Relaxed crystal structures

LiTl3MnCl6 (R-3m), relaxed in r2SCAN+U+rVV10:
{"group": "R-3m", "cell": {"a": 12.907, "c": 6.24}, "sites": [["Li", "3a", 0, 0, 0], ["Tl", "9e", 0.5, 0, 0], ["Mn", "3b", 0, 0, 0.5], ["Cl", "18h", 0.0899, 0.9101, 0.75]]}

Tl2MnCl5 (P4/mmm), relaxed in r2SCAN+U+rVV10:
{"group": "P4/mmm", "cell": {"a": 6.73, "c": 4.977}, "sites": [["Mn", "1a", 0, 0, 0], ["Cl", "1b", 0, 0, 0.5], ["Cl", "4j", 0.2433, 0.2433, 0], ["Tl", "2e", 0, 0.5, 0.5]]}

Mn5Cl8 (P-3m1), relaxed in r2SCAN+U+rVV10:
{"group": "P-3m1", "cell": {"a": 3.639, "c": 25.572}, "sites": [["Mn", "2d", "1/3", "2/3", 0.041], ["Mn", "2c", 0, 0, 0.2705], ["Mn", "1b", 0, 0, 0.5], ["Cl", "2c", 0, 0, 0.0963], ["Cl", "2d", "1/3", "2/3", 0.2152], ["Cl", "2d", "1/3", "2/3", 0.6741], ["Cl", "2d", "1/3", "2/3", 0.4447]]}

Li4MnCl5 (P4/nmm), relaxed in r2SCAN+U+rVV10:
{"group": "P4/nmm", "origin": 2, "cell": {"a": 3.489, "c": 28.283}, "sites": [["Mn", "2c", 0.25, 0.25, 0.0394], ["Cl", "2c", 0.25, 0.25, 0.1782], ["Li", "2c", 0.25, 0.25, 0.2694], ["Cl", "2c", 0.25, 0.25, 0.3624], ["Li", "2c", 0.25, 0.25, 0.454], ["Cl", "2c", 0.25, 0.25, 0.5458], ["Li", "2c", 0.25, 0.25, 0.6371], ["Cl", "2c", 0.25, 0.25, 0.729], ["Li", "2c", 0.25, 0.25, 0.8173], ["Cl", "2c", 0.25, 0.25, 0.9152]]}

LiMn2Cl4 (P-3m1), relaxed in r2SCAN+U+rVV10:
{"group": "P-3m1", "cell": {"a": 3.726, "c": 25.439}, "sites": [["Mn", "2d", "1/3", "2/3", 0.041], ["Mn", "2c", 0, 0, 0.2674], ["Li", "2d", "1/3", "2/3", 0.5387], ["Cl", "2c", 0, 0, 0.095], ["Cl", "2d", "1/3", "2/3", 0.2134], ["Cl", "2d", "1/3", "2/3", 0.6786], ["Cl", "2d", "1/3", "2/3", 0.4416]]}

Mn5Cl8 (R-3m), relaxed in r2SCAN+U+rVV10:
{"group": "R-3m", "cell": {"a": 3.626, "c": 77.725}, "sites": [["Mn", "6c", 0, 0, 0.3183], ["Mn", "6c", 0, 0, 0.0909], ["Mn", "3b", 0, 0, 0.5], ["Cl", "6c", 0, 0, 0.0334], ["Cl", "6c", 0, 0, 0.2608], ["Cl", "6c", 0, 0, 0.4425], ["Cl", "6c", 0, 0, 0.1484]]}

MnCl (R-3m), relaxed in PBE0:
{"group": "R-3m", "cell": {"a": 3.525, "c": 27}, "sites": [["Mn", "6c", 0, 0, 0.1271], ["Cl", "6c", 0, 0, 0.4063]]}
